Relaxed structures from a DFT study of Mn on Co's site at the prismatic ⟨a⟩ edge dislocation in Co (P63/mmc)

They can include metastable forms and reference structures, such as a clean host or a free molecule. Learned potentials proposed many of the starting structures, and made any amorphous part.

The defect in the dipole's cell (Co647Mn, net moment 1066.5 μB), relaxed in RPBE with the first 420 atoms held:
648
Lattice="34.2018 0 0 1.196 26.1624 0 0 0 8.156" pbc="T T T"
Co 23.13 1.136 0.001
Co 25.724 1.114 0.001
Co 20.522 1.218 0.001
Co 28.325 1.156 0.001
Co 30.947 1.248 0.001
Co 17.907 1.325 0.001
Co 15.282 1.448 0.001
Co 33.582 1.363 0.001
Co 12.645 1.569 0.001
Co 10.004 1.654 0.001
Co 21.863 3.33 0.001
Co 24.433 3.286 0.001
Co 27.003 3.29 0.001
Co 29.584 3.343 0.001
Co 19.279 3.416 0.001
Co 32.184 3.433 0.001
Co 0.604 3.548 0.001
Co 16.681 3.523 0.001
Co 14.055 3.643 0.001
Co 3.256 3.677 0.001
Co 5.948 3.788 0.001
Co 8.689 3.794 0.001
Co 11.393 3.764 0.001
Co 20.625 5.539 0.001
Co 23.17 5.476 0.001
Co 25.712 5.454 0
Co 28.258 5.478 0
Co 30.814 5.542 0
Co 18.069 5.632 0.001
Co 33.387 5.639 0
Co 15.489 5.74 0.001
Co 1.791 5.756 0
Co 4.462 5.893 0
Co 12.86 5.859 0.001
Co 7.307 5.96 0.001
Co 10.089 5.976 0.001
Co 24.451 7.643 0
Co 26.961 7.641 0
Co 21.945 7.691 0.001
Co 29.471 7.686 0
Co 19.448 7.778 0.001
Co 31.973 7.774 0
Co 16.964 7.889 0.001
Co 34.456 7.896 0.001
Co 14.511 8.026 0.001
Co 2.693 8.055 0.001
Co 12.108 8.194 0.001
Co 5.075 8.252 0.001
Co 7.418 8.374 0.002
Co 9.756 8.363 0.001
Co 25.699 9.824 0
Co 28.177 9.848 0
Co 20.755 9.941 0.001
Co 23.222 9.857 0
Co 30.647 9.928 0
Co 33.101 10.05 0.001
Co 18.301 10.056 0.001
Co 1.332 10.203 0.001
Co 15.864 10.191 0.001
Co 13.442 10.341 0.001
Co 24.464 12.03 0
Co 26.921 12.021 0
Co 22.016 12.106 0.001
Co 29.372 12.085 0
Co 19.579 12.227 0.001
Co 31.811 12.207 0.001
Co 17.148 12.363 0.001
Co 25.688 14.207 0
Co 28.122 14.243 0
Co 23.255 14.27 0
Co 20.83 14.395 0.001
Co 30.55 14.361 0
Co 18.404 14.535 0.001
Co 24.494 16.426 0
Co 26.886 16.402 0
Co 29.284 16.504 0
Co 22.092 16.554 0.001
Co 19.679 16.699 0.001
Co 17.246 16.829 0.001
Co 23.391 18.729 0.001
Co 25.705 18.685 0
Co 28.006 18.699 0
Co 30.348 18.81 0.001
Co 21.021 18.854 0.001
Co 18.587 18.973 0.001
Co 22.736 20.983 0.001
Co 25.505 20.987 0.001
Co 28.481 20.964 0.001
Co 31.164 21.04 0.001
Co 20.099 21.076 0.001
Co 17.513 21.182 0.001
Co 24.211 23.03 0.001
Co 26.966 22.966 0.001
Co 21.553 23.127 0.001
Co 29.68 23.074 0.001
Co 18.925 23.246 0.001
Co 32.335 23.191 0.001
Co 16.319 23.366 0.001
Co 25.616 25.117 0.001
Co 28.252 25.14 0.001
Co 22.968 25.197 0.001
Co 30.901 25.236 0.001
Co 20.338 25.301 0.001
Co 17.711 25.425 0.001
Co 33.546 25.354 0.001
Co 15.089 25.548 0.001
Co 21.805 0.52 2.04
Co 24.421 0.459 2.04
Co 27.035 0.479 2.04
Co 19.189 0.621 2.04
Co 29.657 0.562 2.04
Co 16.566 0.744 2.04
Co 32.291 0.679 2.04
Co 13.939 0.867 2.04
Co 11.309 0.97 2.04
Co 23.138 2.623 2.04
Co 25.718 2.604 2.04
Co 28.304 2.644 2.04
Co 20.552 2.698 2.04
Co 30.901 2.732 2.04
Co 17.96 2.802 2.04
Co 33.513 2.845 2.04
Co 15.352 2.922 2.04
Co 1.942 2.969 2.04
Co 12.724 3.042 2.04
Co 4.597 3.087 2.04
Co 10.064 3.137 2.04
Co 7.308 3.195 2.04
Co 21.884 4.802 2.04
Co 24.435 4.759 2.039
Co 26.988 4.764 2.04
Co 29.547 4.817 2.04
Co 19.329 4.884 2.04
Co 32.116 4.905 2.04
Co 0.498 5.011 2.04
Co 16.766 4.986 2.04
Co 3.113 5.12 2.04
Co 14.178 5.092 2.04
Co 5.794 5.2 2.04
Co 8.76 5.176 2.04
Co 11.54 5.184 2.04
Co 23.183 6.936 2.039
Co 25.704 6.915 2.039
Co 28.227 6.94 2.039
Co 20.671 6.998 2.04
Co 30.746 7.003 2.039
Co 18.172 7.089 2.04
Co 33.251 7.098 2.04
Co 1.523 7.213 2.04
Co 15.695 7.195 2.04
Co 3.937 7.349 2.04
Co 13.263 7.314 2.04
Co 10.896 7.438 2.04
Co 6.281 7.463 2.041
Co 8.582 7.479 2.041
Co 21.96 9.141 2.04
Co 24.448 9.093 2.039
Co 26.944 9.091 2.039
Co 29.437 9.137 2.039
Co 19.489 9.227 2.04
Co 31.914 9.225 2.04
Co 17.037 9.339 2.04
Co 34.367 9.346 2.04
Co 2.593 9.495 2.04
Co 14.605 9.47 2.04
Co 12.192 9.616 2.04
Co 23.212 11.297 2.04
Co 25.688 11.263 2.039
Co 28.169 11.288 2.039
Co 20.752 11.383 2.04
Co 30.635 11.369 2.039
Co 18.31 11.501 2.04
Co 33.081 11.494 2.04
Co 15.879 11.634 2.04
Co 26.918 13.445 2.039
Co 21.997 13.539 2.04
Co 24.45 13.456 2.039
Co 29.378 13.515 2.039
Co 31.818 13.644 2.04
Co 19.564 13.668 2.04
Co 17.136 13.806 2.04
Co 25.687 15.6 2.039
Co 28.112 15.644 2.039
Co 23.259 15.68 2.039
Co 20.842 15.829 2.04
Co 30.534 15.785 2.04
Co 18.42 15.979 2.04
Co 24.53 17.805 2.039
Co 26.868 17.79 2.039
Co 29.211 17.906 2.04
Co 22.177 17.977 2.04
Co 19.773 18.144 2.04
Co 24.181 20.189 2.04
Co 26.966 20.205 2.04
Co 21.416 20.31 2.04
Co 29.812 20.266 2.04
Co 18.789 20.428 2.04
Co 22.882 22.404 2.04
Co 25.585 22.369 2.04
Co 28.327 22.375 2.04
Co 20.222 22.526 2.04
Co 31.02 22.483 2.04
Co 17.597 22.646 2.04
Co 24.272 24.513 2.04
Co 26.94 24.482 2.04
Co 21.631 24.599 2.04
Co 29.596 24.552 2.04
Co 18.995 24.721 2.04
Co 32.25 24.669 2.04
Co 16.37 24.843 2.04
Co 23.13 1.136 4.079
Co 25.724 1.114 4.079
Co 20.522 1.218 4.079
Co 28.325 1.156 4.079
Co 30.947 1.248 4.079
Co 17.907 1.325 4.079
Co 15.282 1.448 4.079
Co 33.582 1.363 4.079
Co 12.645 1.569 4.079
Co 10.004 1.654 4.079
Co 21.863 3.33 4.079
Co 24.433 3.286 4.079
Co 27.003 3.29 4.079
Co 29.584 3.343 4.079
Co 19.279 3.416 4.079
Co 32.184 3.433 4.079
Co 0.604 3.548 4.078
Co 16.681 3.523 4.079
Co 14.055 3.643 4.079
Co 3.256 3.677 4.079
Co 5.948 3.788 4.079
Co 8.689 3.794 4.079
Co 11.393 3.764 4.079
Co 20.625 5.539 4.079
Co 23.17 5.476 4.079
Co 25.712 5.454 4.078
Co 28.258 5.478 4.078
Co 30.814 5.542 4.078
Co 18.069 5.632 4.079
Co 33.387 5.639 4.078
Co 15.489 5.74 4.079
Co 1.791 5.756 4.078
Co 4.462 5.893 4.078
Co 12.86 5.859 4.079
Co 7.307 5.96 4.079
Co 10.089 5.976 4.079
Co 24.451 7.643 4.078
Co 26.961 7.641 4.078
Co 21.945 7.691 4.079
Co 29.471 7.686 4.078
Co 19.448 7.778 4.079
Co 31.973 7.774 4.078
Co 16.964 7.889 4.079
Co 34.456 7.897 4.079
Co 14.511 8.026 4.079
Co 2.693 8.055 4.079
Co 12.108 8.194 4.079
Co 5.075 8.252 4.079
Co 7.418 8.374 4.08
Co 9.756 8.363 4.079
Co 25.699 9.824 4.078
Co 28.177 9.848 4.078
Co 20.755 9.941 4.079
Co 23.222 9.857 4.078
Co 30.647 9.928 4.078
Co 33.101 10.05 4.079
Co 18.301 10.056 4.079
Co 1.332 10.203 4.079
Co 15.864 10.191 4.079
Co 13.442 10.341 4.079
Co 24.464 12.03 4.078
Co 26.921 12.021 4.078
Co 22.016 12.106 4.079
Co 29.372 12.085 4.078
Co 19.579 12.227 4.079
Co 31.811 12.207 4.079
Co 17.148 12.363 4.079
Co 25.688 14.207 4.078
Co 28.122 14.243 4.078
Co 23.255 14.27 4.078
Co 20.83 14.395 4.079
Co 30.55 14.361 4.078
Co 18.404 14.535 4.079
Co 24.494 16.426 4.078
Co 26.886 16.402 4.078
Co 29.284 16.504 4.078
Co 22.092 16.554 4.079
Co 19.679 16.699 4.079
Co 17.246 16.829 4.079
Co 23.391 18.729 4.079
Co 25.705 18.685 4.078
Co 28.006 18.699 4.078
Co 30.348 18.81 4.079
Co 21.021 18.854 4.079
Co 18.587 18.973 4.079
Co 22.736 20.983 4.079
Co 25.505 20.987 4.079
Co 28.481 20.964 4.079
Co 31.164 21.04 4.079
Co 20.099 21.076 4.079
Co 17.513 21.182 4.079
Co 24.211 23.03 4.079
Co 26.966 22.966 4.079
Co 21.553 23.127 4.079
Co 29.68 23.074 4.079
Co 18.925 23.246 4.079
Co 32.335 23.191 4.079
Co 16.319 23.366 4.079
Co 25.616 25.117 4.079
Co 28.252 25.14 4.079
Co 22.968 25.197 4.079
Co 30.901 25.236 4.079
Co 20.338 25.301 4.079
Co 17.711 25.425 4.079
Co 33.546 25.354 4.079
Co 15.089 25.548 4.079
Co 21.805 0.52 6.118
Co 24.421 0.459 6.118
Co 27.035 0.479 6.118
Co 19.189 0.621 6.118
Co 29.657 0.562 6.118
Co 16.566 0.744 6.118
Co 32.291 0.679 6.118
Co 13.939 0.867 6.118
Co 11.309 0.97 6.118
Co 23.138 2.623 6.118
Co 25.718 2.604 6.118
Co 28.304 2.644 6.118
Co 20.552 2.698 6.118
Co 30.901 2.732 6.118
Co 17.96 2.802 6.118
Co 33.513 2.845 6.118
Co 15.352 2.922 6.118
Co 1.942 2.969 6.118
Co 12.724 3.042 6.118
Co 4.597 3.087 6.118
Co 10.064 3.137 6.118
Co 7.308 3.195 6.118
Co 21.884 4.802 6.118
Co 24.435 4.759 6.117
Co 26.988 4.764 6.118
Co 29.547 4.817 6.118
Co 19.329 4.884 6.118
Co 32.116 4.905 6.118
Co 0.498 5.011 6.118
Co 16.766 4.986 6.118
Co 3.113 5.12 6.118
Co 14.178 5.092 6.118
Co 5.794 5.2 6.118
Co 8.76 5.176 6.118
Co 11.54 5.184 6.118
Co 23.183 6.936 6.117
Co 25.704 6.915 6.117
Co 28.227 6.94 6.117
Co 20.671 6.998 6.118
Co 30.746 7.003 6.117
Co 18.172 7.089 6.118
Co 33.251 7.098 6.118
Co 1.523 7.213 6.118
Co 15.695 7.195 6.118
Co 3.937 7.349 6.118
Co 13.263 7.314 6.118
Co 10.896 7.438 6.118
Co 6.281 7.463 6.119
Co 8.582 7.479 6.119
Co 21.96 9.141 6.118
Co 24.448 9.093 6.117
Co 26.944 9.091 6.117
Co 29.437 9.137 6.117
Co 19.489 9.227 6.118
Co 31.914 9.225 6.118
Co 17.037 9.339 6.118
Co 34.367 9.346 6.118
Co 2.593 9.495 6.118
Co 14.605 9.47 6.118
Co 12.192 9.616 6.118
Co 23.212 11.297 6.118
Co 25.688 11.263 6.117
Co 28.169 11.288 6.117
Co 20.752 11.383 6.118
Co 30.635 11.369 6.117
Co 18.31 11.501 6.118
Co 33.081 11.494 6.118
Co 15.879 11.634 6.118
Co 26.918 13.445 6.117
Co 21.997 13.539 6.118
Co 24.45 13.456 6.117
Co 29.378 13.515 6.117
Co 31.818 13.644 6.118
Co 19.564 13.668 6.118
Co 17.136 13.806 6.118
Co 25.687 15.6 6.117
Co 28.112 15.644 6.117
Co 23.259 15.68 6.117
Co 20.842 15.829 6.118
Co 30.534 15.785 6.118
Co 18.42 15.979 6.118
Co 24.53 17.805 6.117
Co 26.868 17.79 6.117
Co 29.211 17.906 6.117
Co 22.177 17.977 6.118
Co 19.773 18.144 6.118
Co 24.181 20.189 6.118
Co 26.966 20.205 6.118
Co 21.416 20.31 6.118
Co 29.812 20.266 6.118
Co 18.789 20.428 6.118
Co 22.882 22.404 6.118
Co 25.585 22.369 6.118
Co 28.327 22.375 6.118
Co 20.222 22.526 6.118
Co 31.02 22.483 6.118
Co 17.597 22.646 6.118
Co 24.272 24.513 6.118
Co 26.94 24.482 6.118
Co 21.631 24.599 6.118
Co 29.596 24.552 6.118
Co 18.995 24.721 6.118
Co 32.25 24.669 6.118
Co 16.37 24.843 6.118
Co 2.027 1.49 0.001
Co 4.681 1.609 0.001
Co 7.336 1.68 0.001
Co 3.75 10.373 0.002
Co 6.172 10.516 0.001
Co 11.025 10.487 0.002
Co 8.597 10.565 0.001
Co 34.24 12.359 0.001
Co 2.465 12.514 0.001
Co 14.72 12.501 0.001
Co 4.905 12.644 0.001
Co 12.286 12.629 0.001
Co 7.365 12.716 0.002
Co 9.833 12.708 0.001
Co 32.974 14.515 0.001
Co 1.202 14.666 0.001
Co 15.973 14.668 0.001
Co 3.647 14.792 0.002
Co 13.531 14.786 0.001
Co 6.112 14.871 0.002
Co 8.595 14.898 0.002
Co 11.07 14.87 0.002
Co 31.691 16.664 0.001
Co 34.118 16.813 0.001
Co 2.369 16.935 0.001
Co 14.794 16.941 0.001
Co 12.322 17.026 0.001
Co 7.337 17.06 0.01
Co 32.759 18.947 0.002
Co 1.029 19.063 0.001
Co 16.11 19.08 0.002
Co 3.531 19.158 0.003
Co 6.043 19.228 0.009
Co 11.101 19.23 0.002
Co 13.612 19.17 0.001
Co 8.587 19.254 0.008
Co 33.78 21.15 0.001
Co 2.161 21.258 0.002
Co 4.729 21.348 0.003
Co 14.951 21.285 0.001
Co 9.847 21.41 0.002
Co 12.398 21.366 0.002
Co 34.965 23.316 0.001
Co 3.376 23.431 0.001
Co 5.975 23.518 0.001
Co 11.142 23.544 0.001
Co 13.727 23.471 0.001
Co 8.56 23.56 0.001
Co 1.985 25.482 0.002
Co 4.62 25.599 0.001
Co 12.473 25.648 0.002
Co 7.243 25.684 0.001
Co 9.856 25.706 0.001
Co 0.73 0.806 2.04
Co 3.377 0.924 2.04
Co 6.025 1.021 2.04
Co 8.661 1.047 2.04
Co 5.001 9.655 2.04
Co 9.79 9.74 2.04
Co 7.399 9.76 2.041
Co 1.31 11.644 2.04
Co 3.734 11.798 2.04
Co 13.454 11.774 2.04
Co 6.161 11.918 2.041
Co 11.028 11.897 2.04
Co 8.596 11.957 2.04
Co 34.246 13.8 2.04
Co 14.705 13.943 2.04
Co 2.472 13.953 2.04
Co 4.91 14.075 2.04
Co 7.362 14.14 2.04
Co 9.819 14.135 2.04
Co 12.267 14.063 2.04
Co 32.952 15.956 2.04
Co 1.183 16.109 2.04
Co 15.981 16.113 2.04
Co 3.636 16.234 2.04
Co 13.527 16.228 2.04
Co 6.104 16.313 2.04
Co 8.584 16.34 2.04
Co 11.059 16.31 2.04
Co 31.59 18.103 2.04
Co 17.319 18.279 2.04
Co 34.028 18.263 2.041
Co 2.307 18.387 2.041
Co 14.834 18.39 2.04
Co 4.81 18.476 2.04
Co 7.32 18.523 2.04
Co 9.831 18.523 2.04
Co 12.337 18.476 2.04
Co 32.486 20.404 2.04
Co 16.211 20.537 2.04
Co 35.092 20.522 2.04
Co 3.463 20.62 2.04
Co 13.656 20.628 2.04
Co 6.021 20.685 2.04
Co 8.569 20.71 2.04
Co 11.112 20.691 2.04
Co 33.673 22.613 2.04
Co 2.093 22.729 2.04
Co 4.693 22.819 2.04
Co 12.417 22.837 2.04
Co 14.999 22.752 2.04
Co 7.276 22.87 2.04
Co 9.847 22.879 2.04
Co 34.896 24.798 2.04
Co 3.33 24.913 2.04
Co 5.953 25.005 2.04
Co 8.555 25.049 2.04
Co 11.148 25.03 2.04
Co 13.756 24.951 2.04
Co 2.027 1.49 4.079
Co 4.681 1.609 4.079
Co 7.336 1.68 4.079
Co 3.75 10.373 4.079
Co 6.172 10.516 4.08
Co 11.025 10.487 4.079
Co 8.597 10.565 4.08
Co 34.24 12.359 4.079
Co 2.465 12.515 4.079
Co 14.72 12.501 4.079
Co 4.905 12.643 4.08
Co 12.286 12.629 4.079
Co 7.365 12.716 4.079
Co 9.833 12.708 4.08
Co 32.974 14.515 4.079
Co 1.202 14.666 4.079
Co 15.973 14.668 4.079
Co 3.647 14.792 4.079
Co 13.531 14.786 4.079
Co 6.112 14.871 4.079
Co 8.595 14.898 4.078
Co 11.071 14.87 4.079
Co 31.691 16.664 4.079
Co 34.118 16.813 4.079
Co 2.369 16.935 4.079
Co 14.794 16.941 4.079
Co 4.845 17.025 4.083
Co 12.322 17.026 4.079
Co 7.337 17.061 4.07
Co 9.833 17.073 4.083
Co 32.759 18.947 4.079
Co 1.029 19.063 4.08
Co 16.11 19.08 4.079
Co 3.531 19.158 4.079
Co 6.043 19.228 4.072
Co 11.101 19.23 4.078
Co 13.612 19.17 4.079
Co 8.587 19.254 4.072
Co 33.78 21.149 4.079
Co 2.161 21.257 4.079
Co 4.729 21.348 4.079
Co 14.951 21.285 4.079
Co 7.291 21.398 4.084
Co 9.847 21.41 4.078
Co 12.398 21.366 4.079
Co 34.965 23.316 4.079
Co 3.376 23.431 4.079
Co 5.975 23.517 4.079
Co 11.142 23.544 4.079
Co 13.727 23.471 4.079
Co 8.56 23.56 4.079
Co 1.985 25.482 4.079
Co 4.62 25.599 4.079
Co 12.473 25.648 4.079
Co 7.243 25.684 4.079
Co 9.856 25.706 4.079
Co 0.73 0.806 6.118
Co 3.377 0.925 6.118
Co 6.025 1.021 6.118
Co 8.661 1.048 6.118
Co 5.001 9.654 6.118
Co 9.791 9.74 6.118
Co 7.399 9.76 6.119
Co 1.309 11.643 6.118
Co 3.732 11.796 6.118
Co 13.455 11.774 6.118
Co 6.161 11.918 6.118
Co 11.03 11.895 6.118
Co 8.596 11.957 6.118
Co 34.245 13.8 6.118
Co 14.705 13.942 6.118
Co 2.472 13.953 6.118
Co 4.909 14.072 6.118
Co 7.362 14.137 6.118
Co 9.821 14.132 6.118
Co 12.268 14.063 6.118
Co 32.951 15.956 6.118
Co 1.182 16.109 6.118
Co 15.982 16.112 6.118
Co 3.634 16.232 6.118
Co 13.528 16.228 6.118
Co 6.104 16.299 6.118
Co 8.585 16.325 6.118
Co 11.062 16.308 6.118
Co 31.59 18.103 6.118
Co 17.319 18.279 6.118
Co 34.024 18.263 6.118
Co 2.303 18.387 6.119
Co 14.838 18.39 6.118
Co 4.795 18.482 6.118
Mn 7.32 18.521 6.118
Co 9.845 18.529 6.118
Co 12.341 18.476 6.118
Co 32.485 20.404 6.118
Co 16.211 20.537 6.118
Co 35.092 20.522 6.118
Co 3.46 20.622 6.118
Co 13.656 20.628 6.118
Co 6.007 20.693 6.117
Co 8.582 20.718 6.118
Co 11.115 20.692 6.118
Co 33.673 22.613 6.118
Co 2.093 22.729 6.118
Co 4.691 22.823 6.118
Co 12.417 22.838 6.118
Co 15 22.753 6.118
Co 7.276 22.874 6.118
Co 9.849 22.883 6.118
Co 34.895 24.798 6.118
Co 3.328 24.916 6.118
Co 5.953 25.005 6.118
Co 8.554 25.049 6.118
Co 11.149 25.033 6.118
Co 13.757 24.951 6.118
Co 4.845 17.025 8.153
Co 9.833 17.073 8.153
Co 7.291 21.398 8.153

The defect in the perfect supercell (Co255Mn, net moment 425.1 μB), relaxed in RPBE with the first 38 atoms held:
256
Lattice="20.1267 0 0 10.0633 17.4302 0 0 0 8.156" pbc="T T T"
Co 10.063 1.453 0
Co 10.063 5.81 0
Co 8.805 7.989 0
Co 11.321 7.989 0
Co 15.095 10.168 0
Co 25.159 10.168 0
Co 18.869 12.346 0
Co 21.385 12.346 0
Co 20.127 14.525 0
Co 10.063 2.905 2.039
Co 10.063 7.263 2.039
Co 6.29 9.441 2.039
Co 13.837 9.441 2.039
Co 17.611 11.62 2.039
Co 20.127 11.62 2.039
Co 22.643 11.62 2.039
Co 18.869 13.799 2.039
Co 21.385 13.799 2.039
Co 20.127 15.978 2.039
Co 10.063 1.453 4.078
Co 10.063 5.81 4.078
Co 8.805 7.989 4.078
Co 11.321 7.989 4.078
Co 15.095 10.168 4.078
Co 25.159 10.168 4.078
Co 18.869 12.346 4.078
Co 21.385 12.346 4.078
Co 20.127 14.525 4.078
Co 10.063 2.905 6.117
Co 10.063 7.263 6.117
Co 6.29 9.441 6.117
Co 13.837 9.441 6.117
Co 17.611 11.62 6.117
Co 20.127 11.62 6.117
Co 22.643 11.62 6.117
Co 18.869 13.799 6.117
Co 21.385 13.799 6.117
Co 20.127 15.978 6.117
Co 2.546 1.449 0
Co 17.586 1.449 0
Co 5.037 1.453 0
Co 7.552 1.454 0
Co 12.578 1.454 0
Co 15.094 1.454 0
Mn 20.13 1.454 0
Co 3.783 3.636 0
Co 6.293 3.632 0
Co 8.807 3.632 0
Co 11.323 3.633 0
Co 13.837 3.633 0
Co 16.348 3.637 0
Co 18.86 3.66 0
Co 21.397 3.659 0
Co 5.034 5.813 0
Co 7.549 5.811 0
Co 12.58 5.812 0
Co 15.096 5.813 0
Co 17.611 5.814 0
Co 20.128 5.823 0
Co 22.646 5.814 0
Co 6.291 7.991 0
Co 13.838 7.99 0
Co 16.353 7.992 0
Co 18.87 7.993 0
Co 21.387 7.993 0
Co 23.904 7.992 0
Co 7.55 10.169 0
Co 10.065 10.168 0
Co 12.581 10.168 0
Co 17.611 10.169 0
Co 20.128 10.17 0
Co 22.645 10.17 0
Co 8.807 12.346 0
Co 11.324 12.346 0
Co 13.84 12.345 0
Co 16.355 12.346 0
Co 23.902 12.347 0
Co 26.417 12.345 0
Co 10.066 14.518 0
Co 12.583 14.523 0
Co 15.099 14.524 0
Co 17.614 14.525 0
Co 22.644 14.526 0
Co 25.159 14.525 0
Co 27.675 14.524 0
Co 11.342 16.683 0
Co 13.85 16.699 0
Co 16.358 16.704 0
Co 18.872 16.705 0
Co 21.386 16.705 0
Co 23.9 16.705 0
Co 26.409 16.7 0
Co 28.917 16.684 0
Co 3.779 0.72 2.04
Co 6.29 0.725 2.038
Co 8.804 0.725 2.039
Co 11.318 0.726 2.039
Co 13.832 0.725 2.038
Co 16.344 0.72 2.04
Co 2.506 2.899 2.026
Co 5.028 2.903 2.041
Co 7.545 2.904 2.039
Co 12.578 2.905 2.039
Co 15.095 2.904 2.041
Co 17.616 2.9 2.026
Co 3.77 5.082 2.041
Co 6.287 5.082 2.039
Co 8.803 5.083 2.039
Co 11.319 5.083 2.039
Co 13.835 5.083 2.039
Co 16.352 5.082 2.041
Co 18.867 5.092 2.04
Co 21.381 5.092 2.04
Co 5.03 7.261 2.039
Co 7.545 7.261 2.039
Co 12.578 7.262 2.039
Co 15.093 7.262 2.039
Co 17.608 7.264 2.038
Co 20.125 7.269 2.041
Co 22.641 7.264 2.038
Co 8.804 9.44 2.039
Co 11.32 9.441 2.039
Co 16.351 9.442 2.039
Co 18.867 9.443 2.039
Co 21.384 9.443 2.039
Co 23.899 9.441 2.039
Co 7.546 11.619 2.039
Co 10.062 11.619 2.039
Co 12.578 11.619 2.039
Co 15.095 11.618 2.039
Co 25.157 11.618 2.039
Co 8.804 13.8 2.041
Co 11.319 13.799 2.041
Co 13.837 13.795 2.038
Co 16.354 13.796 2.039
Co 23.898 13.797 2.039
Co 26.413 13.796 2.038
Co 10.061 15.985 2.026
Co 12.586 15.972 2.04
Co 15.099 15.973 2.041
Co 17.612 15.976 2.039
Co 22.639 15.977 2.039
Co 25.151 15.974 2.041
Co 27.665 15.973 2.039
Co 1.269 0.717 2.079
Co 18.853 0.717 2.077
Co 20.125 2.92 2.079
Co 2.527 1.456 4.078
Co 5.037 1.453 4.078
Co 7.551 1.454 4.078
Co 12.579 1.455 4.078
Co 15.093 1.454 4.078
Co 17.603 1.456 4.078
Co 20.128 1.454 4.078
Co 3.774 3.632 4.078
Co 6.292 3.633 4.078
Co 8.807 3.632 4.078
Co 11.323 3.633 4.078
Co 13.838 3.633 4.078
Co 16.356 3.632 4.078
Co 18.864 3.64 4.078
Co 21.393 3.64 4.078
Co 5.034 5.811 4.078
Co 7.548 5.811 4.078
Co 12.58 5.811 4.078
Co 15.096 5.812 4.078
Co 17.61 5.815 4.078
Co 20.128 5.814 4.078
Co 22.646 5.814 4.078
Co 6.291 7.99 4.078
Co 13.838 7.99 4.078
Co 16.353 7.991 4.078
Co 18.869 7.992 4.078
Co 21.387 7.992 4.078
Co 23.903 7.991 4.078
Co 7.55 10.169 4.078
Co 10.065 10.168 4.078
Co 12.58 10.168 4.078
Co 17.612 10.169 4.078
Co 20.128 10.169 4.078
Co 22.645 10.17 4.078
Co 8.808 12.347 4.078
Co 11.323 12.346 4.078
Co 13.839 12.345 4.078
Co 16.355 12.346 4.078
Co 23.902 12.347 4.078
Co 26.418 12.345 4.078
Co 10.066 14.528 4.078
Co 12.583 14.523 4.078
Co 15.098 14.524 4.078
Co 17.613 14.526 4.078
Co 22.644 14.526 4.078
Co 25.16 14.525 4.078
Co 27.675 14.523 4.078
Co 11.327 16.695 4.078
Co 13.841 16.704 4.078
Co 16.357 16.705 4.078
Co 18.872 16.704 4.078
Co 21.386 16.705 4.078
Co 23.901 16.705 4.078
Co 26.417 16.704 4.078
Co 28.931 16.696 4.078
Co 1.27 0.717 6.077
Co 3.779 0.72 6.116
Co 6.29 0.725 6.118
Co 8.804 0.725 6.117
Co 11.319 0.726 6.117
Co 13.833 0.726 6.118
Co 16.344 0.721 6.116
Co 18.853 0.718 6.078
Co 2.506 2.899 6.13
Co 5.028 2.903 6.115
Co 7.545 2.904 6.117
Co 12.578 2.905 6.117
Co 15.095 2.904 6.115
Co 17.616 2.9 6.13
Co 20.125 2.92 6.078
Co 3.77 5.082 6.115
Co 6.286 5.082 6.117
Co 8.803 5.083 6.117
Co 11.319 5.084 6.117
Co 13.835 5.083 6.117
Co 16.352 5.082 6.115
Co 18.867 5.092 6.116
Co 21.382 5.092 6.116
Co 5.03 7.261 6.117
Co 7.545 7.261 6.117
Co 12.578 7.262 6.117
Co 15.093 7.262 6.117
Co 17.608 7.264 6.118
Co 20.125 7.269 6.115
Co 22.642 7.264 6.118
Co 8.804 9.44 6.117
Co 11.32 9.441 6.117
Co 16.351 9.442 6.117
Co 18.867 9.443 6.117
Co 21.384 9.443 6.117
Co 23.899 9.441 6.117
Co 7.547 11.619 6.117
Co 10.062 11.619 6.117
Co 12.578 11.619 6.117
Co 15.095 11.619 6.117
Co 25.157 11.618 6.117
Co 8.804 13.8 6.115
Co 11.319 13.799 6.115
Co 13.837 13.795 6.118
Co 16.354 13.796 6.117
Co 23.898 13.797 6.117
Co 26.413 13.796 6.118
Co 10.062 15.985 6.13
Co 12.586 15.972 6.116
Co 15.099 15.973 6.115
Co 17.612 15.976 6.117
Co 22.639 15.977 6.117
Co 25.151 15.974 6.115
Co 27.664 15.973 6.116
